Relaxed crystal structures

LaMnOsO6 (P312), relaxed in r2SCAN:
{"group": "P312", "cell": {"a": 5.097, "c": 5.18}, "sites": [["La", "1a", 0, 0, 0], ["Mn", "1d", "1/3", "2/3", 0.5], ["Os", "1f", "2/3", "1/3", 0.5], ["O", "6l", 0.368, -0.0088, 0.2956]]}

MnScRuO6 (P312), relaxed in r2SCAN:
{"group": "P312", "cell": {"a": 4.939, "c": 4.564}, "sites": [["Sc", "1a", 0, 0, 0], ["Mn", "1d", "1/3", "2/3", 0.5], ["Ru", "1f", "2/3", "1/3", 0.5], ["O", "6l", 0.3476, -0.0083, 0.2706]]}
